Relaxed structures from a DFT study of the reaction B-O + HF → B-F + H-O of one molecule with one B-O bond in borophosphosilicate glass with three B and two P to 14 Si (modelled as Si28B6P4O75)

They can include metastable forms, forms that only their symmetry keeps from distorting, and reference structures, such as a clean host or a free molecule. Many lattices were held, and may come from another functional. Learned potentials proposed many of the starting structures, and made any amorphous part.

A cell of the film with the gas or its products, at a minimum along the reaction's path (6 B, 1 F, 1 H, 75 O, 4 P and 28 Si atoms), relaxed in r2SCAN+rVV10:
115
Lattice="11.586 -0.1033 0.2494 -0.1051 11.793 0.2544 0.2481 0.2535 11.7058" pbc="T T T"
O -0.036 9.674 0.334
Si 7.341 2.339 0.434
O 8.417 1.115 0.452
Si 1.868 7.01 0.744
O 2.117 8.639 0.848
O 1.851 11.116 0.786
O 0.296 6.692 0.865
O 5.931 1.741 1.005
O 9.595 7.94 0.986
Si 5.4 10.321 1.253
O 6.999 10.625 1.283
O 7.814 3.567 1.35
B 5.937 7.675 1.376
O 0.055 0.894 1.668
O 5.163 8.78 1.657
O 9.591 5.43 1.836
Si 10.42 6.781 1.77
Si 1.439 0.099 1.88
O 2.719 6.302 1.924
O 2.565 1.176 2.224
O 4.766 11.347 2.338
Si 5.524 1.021 2.397
O 10.069 2.858 2.406
Si 8.971 4.043 2.371
O 6.169 6.812 2.401
Si 10.516 1.396 2.904
O 9.323 0.287 2.966
O 6.81 0.919 3.34
B 3.154 1.787 3.281
O 4.507 1.933 3.258
O 10.715 7.361 3.293
O 1.13 10.793 3.295
Si 2.75 6.294 3.55
O 8.303 4.262 3.818
Si 8.096 0.27 4.023
Si 5.727 7.075 3.96
O 1.439 7.194 4.006
O 4.11 6.953 4.088
O 2.58 4.843 4.191
O 2.456 2.279 4.336
P 11.509 6.629 4.432
O 11.008 1.557 4.465
O 11.306 5.187 4.466
O 6.129 8.543 4.457
B 1.489 10.575 4.589
O 6.544 5.999 4.809
O 7.697 10.571 4.791
O 2.716 10.974 5.032
Si 7.561 4.805 5.137
Si 2.817 3.608 5.195
O 8.524 1.224 5.265
O 0.571 9.968 5.394
Si 6.511 9.717 5.474
Si 10.006 1.646 5.741
O 4.35 3.691 5.684
O 11.086 7.413 5.699
O 5.236 10.697 5.698
O 6.726 3.598 5.799
B 5.506 3.144 6.179
O 8.69 5.293 6.213
Si 0.135 8.738 6.317
Si 3.736 10.781 6.283
O 10.031 3.062 6.479
O 1.812 3.585 6.469
O 10.465 0.527 6.847
O 7.021 9.121 6.882
O 3.684 0.225 7.036
O 5.479 2.112 7.069
O 3.432 9.412 7.072
F 5.219 6.853 7.225
O 1.382 8.192 7.162
Si 9.463 4.342 7.276
B 2.62 8.487 7.616
O 10.539 9.024 7.554
O 0.881 1.384 7.763
H 4.582 7.285 7.788
Si 1.705 2.795 7.876
Si 4.346 1.382 7.955
O 10.777 5.057 7.972
P 11.003 0.794 8.299
O 3.162 2.389 8.404
O 8.411 3.957 8.423
Si 7.197 9.389 8.455
O 3.16 7.688 8.594
O 8.582 10.189 8.733
O 0.874 3.705 8.924
Si 10.131 9.798 8.888
O 5.843 4.402 8.993
O 1.07 6.124 8.962
O 5.947 10.273 8.981
O 3.575 5.182 9.106
O 11.076 11.124 9.075
O 10.206 1.659 9.153
O 5.03 0.814 9.29
P 11.57 4.887 9.324
O 7.279 8.016 9.289
B 4.92 5.325 9.371
Si 2.588 6.428 9.459
Si 7.375 4.275 9.594
O 5.269 6.458 10.08
Si 5.79 11.399 10.137
O 10.409 8.882 10.195
O 2.082 10.059 10.296
O 7.718 5.678 10.353
Si 6.775 6.987 10.417
O 10.771 4.917 10.535
O 7.332 3.071 10.641
O 7.286 11.845 10.575
O 2.613 6.735 11.028
O 5.064 10.821 11.468
Si 10.337 9.394 11.728
P 1.732 10.069 11.708
O 9.47 10.738 11.739
O 6.719 7.734 11.842
Si 8.181 11.672 11.915

A cell of the film with the gas or its products, at a minimum along the reaction's path (6 B, 1 F, 1 H, 75 O, 4 P and 28 Si atoms), relaxed in r2SCAN+rVV10:
115
Lattice="11.586 -0.1033 0.2494 -0.1051 11.793 0.2544 0.2481 0.2535 11.7058" pbc="T T T"
Si 7.27 2.401 0.438
O -0.027 9.642 0.44
O 8.366 1.196 0.453
Si 1.824 6.963 0.734
O 2.149 8.583 0.771
O 0.243 6.744 0.924
O 1.878 11.052 0.928
O 5.884 1.794 1.046
O 9.539 8.008 1.095
Si 5.404 10.345 1.181
O 7.765 3.632 1.337
B 5.915 7.698 1.317
O 6.997 10.671 1.261
O 5.158 8.81 1.602
O 0.048 0.877 1.676
O 9.557 5.452 1.834
Si 10.367 6.817 1.826
O 2.687 6.25 1.903
Si 1.416 0.077 1.973
O 2.535 1.158 2.324
O 10.028 2.844 2.342
Si 8.953 4.053 2.349
O 6.118 6.812 2.33
O 4.73 11.357 2.256
Si 5.498 1.004 2.403
O 9.309 0.267 2.948
Si 10.487 1.397 2.877
O 6.792 0.831 3.328
O 4.505 1.877 3.332
B 3.151 1.744 3.378
O 10.637 7.339 3.373
O 1.055 10.82 3.423
Si 2.707 6.23 3.526
O 8.32 4.238 3.818
Si 5.688 7.054 3.89
Si 8.091 0.214 4.012
O 1.395 7.138 3.955
O 4.088 6.857 4.058
O 2.506 4.784 4.17
O 10.963 1.59 4.436
O 6.017 8.547 4.39
O 2.476 2.225 4.453
O 11.262 5.129 4.454
P 11.478 6.569 4.451
O 6.601 6.052 4.738
B 1.455 10.537 4.691
O 7.712 10.501 4.789
Si 7.564 4.821 5.11
O 2.705 10.893 5.112
Si 2.786 3.611 5.237
O 8.506 1.15 5.27
Si 6.465 9.692 5.411
O 0.554 9.902 5.497
Si 9.982 1.624 5.727
O 4.321 3.781 5.699
O 5.259 10.735 5.678
O 6.691 3.637 5.756
O 11.124 7.322 5.759
B 5.474 3.205 6.165
O 8.662 5.296 6.224
Si 3.775 10.772 6.329
Si 0.346 8.562 6.356
O 9.952 3.034 6.469
O 1.793 3.596 6.519
O 10.514 0.517 6.808
O 1.769 7.972 6.798
O 6.893 8.953 6.815
O 3.712 0.241 7.047
O 5.453 2.167 7.044
H 5.901 7.506 6.997
F 5.245 6.827 7.102
O 3.608 9.423 7.184
Si 9.414 4.313 7.28
B 2.796 8.423 7.595
O 0.884 1.379 7.799
O 10.967 8.741 7.84
Si 1.698 2.795 7.922
Si 4.362 1.411 7.956
O 10.736 5.002 7.971
P 11.008 0.759 8.28
O 3.162 2.384 8.441
O 8.355 3.926 8.422
Si 7.257 9.353 8.359
O 8.736 10.001 8.444
O 3.014 7.844 8.795
O 5.796 4.466 8.922
O 1.016 6.136 8.894
Si 10.255 9.69 8.9
O 6.106 10.364 8.859
O 0.857 3.704 8.966
O 3.537 5.265 8.998
O 11.093 11.085 9.036
O 10.173 1.597 9.127
O 7.247 8.011 9.233
O 5.127 0.854 9.254
P 11.542 4.888 9.32
B 4.87 5.396 9.298
Si 2.521 6.461 9.445
Si 7.303 4.291 9.567
O 5.226 6.489 10.065
Si 5.901 11.431 10.064
O 7.68 5.691 10.314
O 10.32 8.928 10.32
O 2.008 10.202 10.341
Si 6.737 6.999 10.382
O 10.747 4.946 10.533
O 7.402 11.832 10.529
O 7.211 3.111 10.643
O 2.5 6.582 11.043
O 5.145 10.817 11.364
O 6.72 7.771 11.791
Si 10.319 9.453 11.843
P 1.725 10.074 11.759
O 9.543 10.851 11.866
Si 8.211 11.734 11.933

A cell of the film after the reaction (6 B, 1 F, 1 H, 75 O, 4 P and 28 Si atoms), relaxed in r2SCAN+rVV10:
115
Lattice="11.586 -0.1033 0.2494 -0.1051 11.793 0.2544 0.2481 0.2535 11.7058" pbc="T T T"
O 8.398 1.188 0.364
Si 7.282 2.378 0.361
O 0.004 9.618 0.398
Si 1.826 6.905 0.806
O 2.148 8.536 0.92
O 1.891 11.039 0.857
O 5.915 1.76 0.995
O 0.246 6.706 0.958
O 9.568 7.997 1.082
Si 5.461 10.316 1.171
O 7.048 10.669 1.231
O 7.786 3.607 1.258
B 5.98 7.681 1.341
O 5.22 8.79 1.629
O 0.041 0.847 1.656
O 9.55 5.435 1.8
Si 10.36 6.797 1.842
Si 1.422 0.063 1.927
O 2.703 6.136 1.915
O 2.544 1.148 2.241
O 4.773 11.342 2.223
O 10.029 2.831 2.328
Si 8.944 4.032 2.301
O 6.169 6.782 2.345
Si 5.522 1 2.367
O 9.294 0.265 2.925
Si 10.484 1.38 2.863
O 6.796 0.875 3.327
B 3.15 1.74 3.302
O 4.501 1.881 3.255
O 10.608 7.306 3.393
O 1.095 10.775 3.351
Si 2.724 6.2 3.546
O 8.285 4.243 3.754
Si 5.701 7.037 3.9
O 1.391 7.11 3.884
Si 8.08 0.203 4
O 4.095 6.873 4.02
O 2.557 4.786 4.252
O 10.965 1.568 4.421
O 2.461 2.226 4.362
O 6.055 8.52 4.38
O 11.272 5.108 4.472
P 11.486 6.55 4.46
B 1.553 10.523 4.617
O 7.66 10.498 4.731
O 6.543 5.998 4.782
O 2.783 10.985 4.987
Si 7.572 4.801 5.081
Si 2.83 3.544 5.233
O 8.533 1.089 5.285
Si 6.488 9.635 5.439
O 0.727 9.829 5.443
Si 10.004 1.587 5.73
O 4.37 3.62 5.694
O 6.747 3.588 5.735
O 11.192 7.318 5.771
O 5.246 10.612 5.781
B 5.554 3.17 6.216
O 8.697 5.275 6.168
Si 0.542 8.502 6.336
Si 3.737 10.868 6.312
O 9.939 2.995 6.476
O 1.848 3.517 6.52
O 1.944 7.807 6.67
O 3.774 0.481 6.843
O 10.601 0.505 6.81
O 7.075 8.94 6.776
F 4.235 7.643 7.068
O 5.594 2.278 7.243
Si 9.415 4.301 7.253
O 3.212 9.748 7.315
B 3.072 8.348 7.367
O 0.946 1.362 7.863
O 11.217 8.749 7.855
Si 4.415 1.449 7.966
Si 1.755 2.778 7.951
O 10.75 4.969 7.953
P 11.063 0.742 8.294
Si 7.39 9.284 8.314
O 8.331 3.983 8.397
O 8.872 9.949 8.403
O 3.217 2.406 8.513
O 6.2 10.245 8.85
O 5.777 4.596 8.9
O 3.548 5.478 8.925
O 0.974 6.165 8.923
O 2.793 8.062 8.915
Si 10.385 9.65 8.869
O 0.912 3.73 8.958
O 10.205 1.581 9.119
O 11.164 11.077 9.066
O 5.084 0.686 9.207
P 11.537 4.867 9.31
B 4.884 5.567 9.255
O 7.446 7.979 9.254
Si 7.274 4.316 9.547
Si 2.456 6.544 9.467
H 2.567 8.892 9.513
O 5.271 6.661 9.995
Si 5.934 11.325 10.024
O 10.421 8.876 10.292
O 7.657 5.66 10.38
Si 6.814 7.034 10.389
O 2.144 9.964 10.403
O 10.733 4.891 10.518
O 7.415 11.803 10.484
O 7.163 3.089 10.573
O 2.499 6.63 11.066
O 5.197 10.722 11.344
O 6.792 7.78 11.812
Si 10.343 9.418 11.803
P 1.768 9.983 11.826
O 9.571 10.817 11.801
Si 8.244 11.716 11.875

A cell of the film with the gas or its products, at a minimum along the reaction's path (6 B, 1 F, 1 H, 75 O, 4 P and 28 Si atoms), relaxed in r2SCAN+rVV10:
115
Lattice="11.6022 -0.2262 0.2442 -0.2275 11.764 -0.137 0.246 -0.1383 11.7051" pbc="T T T"
O 1.506 8.879 -0.009
Si 5.834 8.528 0.127
O 10.768 0.451 0.348
O 8.397 1.545 0.311
O 4.805 9.744 0.369
O 5.24 7.094 0.602
O 9.834 3.656 0.687
O 8.328 10.812 0.75
O 2.525 3.349 0.892
Si 10.239 5.189 0.98
O 7.198 8.758 0.958
Si 9.319 0.458 1.064
O 0.172 5.516 1.248
O 4.796 0.556 1.314
P 1.916 9.123 1.46
B 7.918 9.767 1.52
O 2.588 10.543 1.494
Si 4.229 10.762 1.468
O 4.39 4.84 1.722
O 6.922 5.539 1.9
Si 5.395 6.108 1.886
P 3.037 4.113 2.015
O 2.756 8.064 2.019
O 9.293 5.844 2.093
O 0.537 9.282 2.192
B 0.919 5.882 2.332
B 8.013 6.164 2.446
O 9.502 0.843 2.641
O 2.113 5.246 2.611
O 8.249 9.737 2.84
O 4.966 10.408 2.852
O 0.479 6.814 3.232
O 3.324 3.246 3.288
O 5.073 6.839 3.27
O 7.825 7.198 3.306
Si 0.095 8.361 3.5
O 10.13 8.274 3.938
Si 8.555 8.525 3.869
P 9.059 0.755 4.136
O 7.497 0.898 4.067
Si 4.563 10.278 4.406
F 8.15 4.639 4.524
O 2.967 10.47 4.468
O 5.321 2.245 4.649
O 9.491 2.15 4.732
Si 3.814 2.799 4.77
Si 4.945 7.231 4.813
O 0.825 8.969 4.776
O 9.364 11.406 4.772
H 8.943 4.574 5.027
O 4.968 8.838 4.985
Si 6.311 1.09 5.184
O 0.36 1.969 5.235
O 5.322 11.442 5.235
O 2.917 1.588 5.347
O 3.539 6.63 5.341
O 7.915 8.729 5.337
O 1.309 5.03 5.501
Si 1.801 10.011 5.491
O 6.203 6.702 5.712
O 3.706 4.06 5.78
Si 10.586 2.449 5.901
O 10.647 4.089 5.856
B 11.612 5.048 6.038
Si 2.808 5.388 6.047
O 1.087 11.38 5.976
Si 1.523 1.215 6.075
Si 7.442 7.549 6.339
O 11.249 6.285 6.52
O 6.95 1.554 6.589
O 8.764 6.572 6.626
O 2.495 9.19 6.687
P 10.108 7.038 7.308
O 10.159 2.006 7.381
O 10.342 8.469 7.364
O 1.441 1.824 7.567
O 2.655 5.738 7.605
O 6.992 8.132 7.764
Si 6.896 1.299 8.182
Si 3.072 9.336 8.168
O 4.496 8.625 8.335
O 5.767 0.199 8.523
O 3.155 10.918 8.486
O 8.311 0.738 8.699
O 10.078 6.314 8.71
Si 9.783 1.38 8.822
Si 5.827 7.869 8.839
O 3.662 1.759 8.896
Si 2.108 2.213 8.988
O 6.542 2.67 8.969
O 5.563 6.28 9.03
Si 2.233 5.368 9.119
Si 4.316 0.314 9.208
O 2.014 3.784 9.212
O 2.011 8.671 9.173
O 10.776 0.232 9.372
O 0.844 6.05 9.524
O 9.797 2.586 9.919
B 4.767 5.539 9.858
Si 11.019 6.497 10.041
O 3.444 5.869 10.056
O 1.34 1.463 10.191
O 6.358 8.413 10.254
Si 0.986 9.129 10.313
O 0.66 10.68 10.284
O 11.231 8.05 10.425
Si 6.286 3.215 10.48
O 5.25 4.427 10.455
Si 11.789 0.129 10.638
O 4.407 0.153 10.81
O 7.712 3.678 11.098
O 10.273 5.805 11.271
O 5.682 2.077 11.45
Si 9.059 2.827 11.35
B 5.033 0.933 11.749

A cell of the film with the gas or its products, at a minimum along the reaction's path (6 B, 1 F, 1 H, 75 O, 4 P and 28 Si atoms), relaxed in r2SCAN+rVV10:
115
Lattice="11.6022 -0.2262 0.2442 -0.2275 11.764 -0.137 0.246 -0.1383 11.7051" pbc="T T T"
O 1.506 8.864 0.016
Si 5.851 8.556 0.129
O 8.375 1.572 0.329
O 4.831 9.79 0.334
O 10.744 0.473 0.378
O 9.864 3.655 0.644
O 5.223 7.135 0.598
O 8.296 10.849 0.806
O 2.557 3.322 0.905
Si 10.256 5.184 0.972
O 7.195 8.776 0.997
Si 9.295 0.491 1.088
O 0.193 5.502 1.229
O 4.816 0.591 1.31
Si 4.246 10.794 1.444
P 1.939 9.15 1.474
O 2.604 10.574 1.464
B 7.917 9.781 1.562
O 4.415 4.846 1.684
O 6.944 5.582 1.831
Si 5.409 6.124 1.858
P 3.068 4.12 2.005
O 2.798 8.112 2.043
O 9.314 5.794 2.114
O 0.572 9.317 2.225
B 0.941 5.885 2.305
B 8.034 6.147 2.437
O 2.145 5.265 2.577
O 9.489 0.914 2.661
O 4.978 10.425 2.828
O 8.284 9.725 2.871
O 0.503 6.824 3.193
O 3.361 3.289 3.3
O 5.098 6.813 3.264
O 7.862 7.162 3.326
Si 0.127 8.361 3.509
Si 8.583 8.496 3.883
O 10.163 8.275 3.957
P 9.035 0.829 4.147
O 7.478 0.967 4.069
F 7.879 4.357 4.272
H 8.489 3.645 4.41
Si 4.576 10.274 4.38
O 2.98 10.465 4.453
O 5.297 2.253 4.702
O 9.452 2.257 4.747
Si 3.796 2.825 4.792
Si 4.961 7.226 4.8
O 0.867 8.93 4.8
O 9.354 11.512 4.813
O 4.992 8.836 4.95
Si 6.293 1.096 5.206
O 0.302 1.927 5.219
O 5.334 11.433 5.221
O 2.874 1.616 5.333
O 3.551 6.644 5.332
O 7.93 8.721 5.341
O 1.309 5.076 5.491
Si 1.828 10.002 5.491
O 6.211 6.699 5.708
O 3.688 4.077 5.81
Si 10.571 2.441 5.959
Si 2.801 5.42 6.049
O 1.089 11.366 5.954
Si 1.488 1.204 6.055
O 10.7 4.05 6.051
B 11.618 5.049 6.104
Si 7.438 7.554 6.348
O 11.238 6.299 6.54
O 6.96 1.533 6.605
O 8.746 6.579 6.658
O 2.545 9.222 6.702
P 10.094 7.05 7.321
O 10.099 1.878 7.379
O 10.325 8.483 7.366
O 1.389 1.809 7.549
O 2.641 5.791 7.604
O 6.957 8.171 7.748
Si 6.866 1.296 8.201
Si 3.061 9.399 8.203
O 4.504 8.746 8.428
O 5.694 0.238 8.52
O 3.078 10.986 8.513
O 10.063 6.345 8.734
O 8.252 0.692 8.757
Si 9.741 1.304 8.841
O 3.603 1.824 8.903
Si 5.822 7.923 8.855
Si 2.038 2.243 8.966
O 6.537 2.686 8.964
O 5.5 6.344 9.012
Si 2.199 5.394 9.107
Si 4.253 0.378 9.222
O 1.911 3.818 9.152
O 1.992 8.714 9.185
O 10.73 0.161 9.411
O 0.836 6.11 9.538
B 4.748 5.567 9.847
O 9.79 2.539 9.905
O 3.416 5.835 10.065
Si 11.005 6.542 10.058
O 1.271 1.501 10.177
O 6.421 8.413 10.265
Si 0.983 9.152 10.348
O 5.289 4.481 10.44
O 11.216 8.095 10.447
O 0.68 10.71 10.365
Si 6.298 3.25 10.471
Si 11.763 0.134 10.668
O 4.363 0.227 10.823
O 7.734 3.701 11.073
Si 9.065 2.83 11.332
O 10.269 5.843 11.292
O 5.686 2.124 11.45
B 5.024 0.988 11.754

A cell of the film with the gas or its products, at a minimum along the reaction's path (6 B, 1 F, 1 H, 75 O, 4 P and 28 Si atoms), relaxed in r2SCAN+rVV10:
115
Lattice="11.6022 -0.2262 0.2442 -0.2275 11.764 -0.137 0.246 -0.1383 11.7051" pbc="T T T"
Si 5.898 8.497 0.065
O 1.784 8.9 0.053
O 8.316 1.499 0.211
O 5.039 9.84 0.333
O 10.678 0.401 0.447
O 9.981 3.486 0.394
O 5.209 7.144 0.634
O 7.332 8.628 0.801
O 8.209 10.806 0.807
O 2.562 3.276 0.884
Si 10.269 4.935 1.027
Si 9.192 0.456 1.076
O 5.079 0.675 1.214
O 0.187 5.147 1.319
O 2.806 10.762 1.369
Si 4.457 10.9 1.394
P 2.17 9.336 1.497
B 7.888 9.674 1.486
O 4.457 4.79 1.58
O 6.944 5.503 1.8
Si 5.422 6.077 1.833
P 3.102 4.103 1.948
O 9.264 5.31 2.218
B 0.993 5.836 2.164
O 3.044 8.375 2.166
O 0.784 9.576 2.198
B 8.078 5.952 2.416
O 2.24 5.321 2.473
O 9.308 0.966 2.62
O 0.614 7.019 2.699
O 8.103 9.591 2.821
O 5.072 10.55 2.835
O 3.401 3.309 3.264
O 5.117 6.67 3.285
O 8.022 7.01 3.265
Si 0.212 8.456 3.278
O 10.241 8.397 3.627
Si 8.647 8.411 3.779
O 7.305 0.961 4.032
P 8.866 0.786 4.105
Si 4.597 10.25 4.346
O 2.991 10.331 4.397
O 0.87 8.775 4.712
O 9.152 11.374 4.655
O 9.313 2.129 4.803
Si 3.674 2.833 4.789
F 10.662 5.763 4.828
Si 5.041 7.193 4.791
O 5.198 2.307 4.866
O 5.11 8.811 4.857
Si 6.196 1.091 5.233
O 2.756 1.581 5.221
O 0.201 1.958 5.208
O 1.227 5.524 5.274
O 8.13 8.569 5.299
O 5.219 11.435 5.266
O 3.655 6.676 5.436
Si 1.78 9.928 5.387
O 6.327 6.648 5.647
O 0.965 11.293 5.677
O 3.384 4.083 5.778
B 11.581 5.727 5.803
Si 1.38 1.125 5.939
Si 10.382 2.19 6.048
Si 2.684 5.532 6.011
Si 7.501 7.526 6.356
O 10.451 3.745 6.524
O 6.981 1.464 6.593
H 9.618 4.197 6.716
O 2.416 9.279 6.713
O 8.754 6.561 6.9
O 11.263 6.31 7.007
O 10.012 1.263 7.306
O 1.322 1.542 7.494
O 10.227 8.571 7.545
O 2.421 5.83 7.566
P 10.059 7.13 7.604
O 6.853 8.22 7.651
Si 6.793 1.23 8.18
Si 2.966 9.496 8.198
O 5.49 0.323 8.412
O 4.469 8.968 8.369
O 2.907 11.071 8.565
O 5.131 6.452 8.733
Si 5.683 7.973 8.732
O 8.069 0.468 8.811
Si 9.619 0.941 8.828
Si 1.821 2.18 8.886
O 6.574 2.669 8.891
O 1.546 3.752 8.894
O 3.421 1.907 8.973
Si 2.026 5.279 9.028
O 9.974 6.512 9.047
Si 4.114 0.468 9.227
O 1.973 8.724 9.206
O 10.568 -0.157 9.543
B 4.68 5.525 9.638
O 9.727 2.307 9.72
O 0.803 6.081 9.692
O 3.352 5.41 9.942
O 1.038 1.485 10.112
O 5.572 4.702 10.24
O 6.31 8.266 10.181
Si 11.018 6.567 10.309
Si 6.37 3.333 10.363
Si 1.094 9.158 10.477
O 0.752 10.709 10.519
Si 11.671 0.028 10.732
O 11.328 8.09 10.738
O 4.395 0.314 10.809
O 7.837 3.684 10.953
Si 9.093 2.7 11.164
O 5.642 2.291 11.352
O 10.29 5.874 11.547
B 5.109 1.095 11.686

A cell of the film after the reaction (6 B, 1 F, 1 H, 75 O, 4 P and 28 Si atoms), relaxed in r2SCAN+rVV10:
115
Lattice="11.6022 -0.2262 0.2442 -0.2275 11.764 -0.137 0.246 -0.1383 11.7051" pbc="T T T"
O 1.699 8.892 0.048
Si 5.915 8.512 0.067
O 8.343 1.547 0.159
O 10.015 3.541 0.282
O 4.997 9.83 0.266
O 10.678 0.417 0.466
O 5.237 7.152 0.633
O 7.317 8.701 0.844
O 2.57 3.256 0.894
O 8.165 10.898 0.881
Si 10.278 4.964 0.989
Si 9.189 0.528 1.082
O 5.046 0.661 1.187
O 0.196 5.17 1.28
O 2.781 10.73 1.354
Si 4.433 10.879 1.35
P 2.132 9.307 1.485
B 7.903 9.727 1.527
O 4.449 4.797 1.565
O 6.941 5.49 1.806
Si 5.425 6.076 1.827
P 3.105 4.098 1.949
O 3.013 8.331 2.122
O 9.261 5.271 2.187
B 0.987 5.825 2.167
O 0.767 9.54 2.231
B 8.088 5.931 2.405
O 2.232 5.307 2.472
O 9.318 1.125 2.597
O 0.589 6.976 2.754
O 8.22 9.59 2.833
O 5.085 10.506 2.773
O 8.056 7 3.242
O 3.413 3.321 3.273
O 5.108 6.669 3.274
Si 0.241 8.423 3.34
O 10.276 8.349 3.781
Si 8.675 8.385 3.803
O 7.32 1.108 4.001
P 8.877 0.92 4.08
Si 4.634 10.251 4.302
O 3.029 10.355 4.375
O 9.133 11.483 4.608
O 0.965 8.739 4.741
O 9.35 2.234 4.824
Si 3.663 2.841 4.801
F 10.595 5.499 4.811
Si 5.005 7.188 4.779
O 5.103 8.806 4.836
O 5.186 2.327 4.892
O 0.172 1.797 5.14
Si 6.215 1.129 5.213
O 2.752 1.578 5.218
O 5.29 11.442 5.187
O 1.188 5.455 5.263
O 8.076 8.559 5.29
O 3.603 6.673 5.393
Si 1.867 9.901 5.403
O 6.275 6.635 5.651
O 1.036 11.241 5.747
O 3.366 4.083 5.795
B 11.508 5.573 5.784
Si 1.387 1.081 5.928
Si 2.643 5.529 5.994
Si 10.423 2.125 6.063
Si 7.45 7.518 6.35
O 6.994 1.472 6.583
O 10.635 3.629 6.665
O 2.559 9.262 6.707
O 11.194 6.24 6.948
O 8.693 6.558 6.894
O 9.985 1.183 7.291
O 1.273 1.578 7.46
O 2.386 5.854 7.547
O 10.237 8.519 7.518
H 10.536 3.716 7.624
P 10.02 7.082 7.565
O 6.803 8.234 7.634
Si 6.761 1.256 8.162
Si 2.994 9.53 8.223
O 5.436 0.371 8.359
O 4.495 9.049 8.512
O 2.869 11.114 8.545
O 8.017 0.48 8.825
Si 9.575 0.92 8.819
O 5.076 6.501 8.766
Si 5.689 7.998 8.772
Si 1.767 2.211 8.857
O 6.536 2.689 8.88
O 1.46 3.782 8.857
O 3.367 1.953 8.951
Si 1.988 5.298 9.006
O 9.951 6.466 9.018
Si 4.074 0.517 9.198
O 1.959 8.762 9.19
O 10.511 -0.153 9.58
O 9.706 2.341 9.635
B 4.645 5.537 9.64
O 0.783 6.116 9.684
O 3.316 5.375 9.92
O 0.986 1.514 10.083
O 5.549 4.721 10.237
O 6.401 8.24 10.193
Si 10.988 6.602 10.279
Si 6.354 3.354 10.353
Si 1.058 9.185 10.448
O 0.743 10.742 10.512
Si 11.644 0.049 10.738
O 11.277 8.143 10.653
O 4.371 0.363 10.775
O 7.833 3.719 10.909
Si 9.099 2.745 11.097
O 5.656 2.306 11.361
O 10.285 5.951 11.556
B 5.094 1.113 11.669

A cell of the film after the gas was taken out (6 B, 75 O, 4 P and 28 Si atoms), relaxed in r2SCAN+rVV10:
113
Lattice="11.6022 -0.2262 0.2442 -0.2275 11.764 -0.137 0.246 -0.1383 11.7051" pbc="T T T"
O 1.508 8.85 0.008
Si 5.88 8.526 0.117
O 8.364 1.556 0.327
O 4.873 9.767 0.329
O 10.734 0.46 0.372
O 9.864 3.634 0.637
O 5.248 7.106 0.591
O 8.287 10.831 0.784
O 2.568 3.321 0.881
Si 10.264 5.16 0.962
O 7.233 8.731 0.977
Si 9.286 0.475 1.087
O 0.198 5.473 1.223
O 4.846 0.568 1.308
O 2.636 10.55 1.445
Si 4.277 10.77 1.436
P 1.96 9.131 1.46
B 7.933 9.756 1.54
O 4.431 4.823 1.692
O 6.953 5.554 1.861
Si 5.415 6.107 1.859
P 3.074 4.103 1.995
O 2.817 8.085 2.017
O 9.32 5.781 2.102
O 0.603 9.31 2.229
B 0.949 5.866 2.294
B 8.049 6.158 2.415
O 2.156 5.252 2.566
O 9.484 0.882 2.655
O 8.297 9.707 2.848
O 4.998 10.396 2.825
O 0.51 6.812 3.173
O 3.353 3.26 3.285
O 5.103 6.812 3.255
O 7.884 7.152 3.325
Si 0.146 8.348 3.503
O 10.181 8.268 3.946
Si 8.603 8.498 3.876
P 9.037 0.809 4.15
O 7.474 0.941 4.063
Si 4.583 10.259 4.376
O 2.984 10.435 4.432
O 5.302 2.247 4.689
O 9.459 2.211 4.743
Si 3.793 2.803 4.779
Si 4.968 7.217 4.794
O 0.882 8.898 4.804
O 9.332 11.459 4.792
O 5.005 8.824 4.957
Si 6.296 1.084 5.195
O 0.31 1.921 5.221
O 5.32 11.428 5.217
O 2.879 1.593 5.324
O 3.563 6.629 5.33
O 7.942 8.715 5.331
O 1.309 5.075 5.472
Si 1.838 9.984 5.483
O 6.232 6.68 5.682
O 3.685 4.061 5.792
Si 10.559 2.424 5.941
O 1.094 11.346 5.936
Si 1.489 1.186 6.048
Si 2.801 5.405 6.036
O 10.706 4.033 6.054
B 11.617 5.032 6.097
Si 7.443 7.551 6.336
O 11.236 6.284 6.537
O 6.947 1.524 6.601
O 8.744 6.567 6.651
O 2.567 9.219 6.697
P 10.095 7.036 7.316
O 10.105 1.863 7.373
O 10.321 8.47 7.36
O 1.404 1.774 7.548
O 2.64 5.769 7.592
O 6.94 8.166 7.727
Si 6.863 1.281 8.194
Si 3.059 9.397 8.205
O 5.688 0.225 8.516
O 4.501 8.749 8.451
O 3.068 10.983 8.52
O 8.248 0.675 8.745
O 10.057 6.334 8.73
Si 9.739 1.287 8.829
Si 5.817 7.907 8.845
O 3.603 1.819 8.924
Si 2.033 2.225 8.967
O 6.537 2.669 8.963
O 5.484 6.328 8.981
O 1.893 3.8 9.139
Si 2.193 5.374 9.093
Si 4.252 0.369 9.227
O 1.979 8.707 9.172
O 10.724 0.143 9.405
O 0.835 6.1 9.522
B 4.744 5.549 9.827
O 9.783 2.519 9.9
O 3.412 5.807 10.052
Si 11.004 6.527 10.051
O 1.262 1.486 10.176
O 6.442 8.371 10.252
Si 0.978 9.141 10.343
O 5.3 4.477 10.431
O 11.212 8.079 10.447
O 0.672 10.696 10.366
Si 6.299 3.238 10.468
Si 11.752 0.119 10.665
O 4.377 0.208 10.827
O 7.734 3.689 11.073
Si 9.062 2.809 11.327
O 10.275 5.823 11.286
O 5.682 2.118 11.451
B 5.038 0.971 11.754
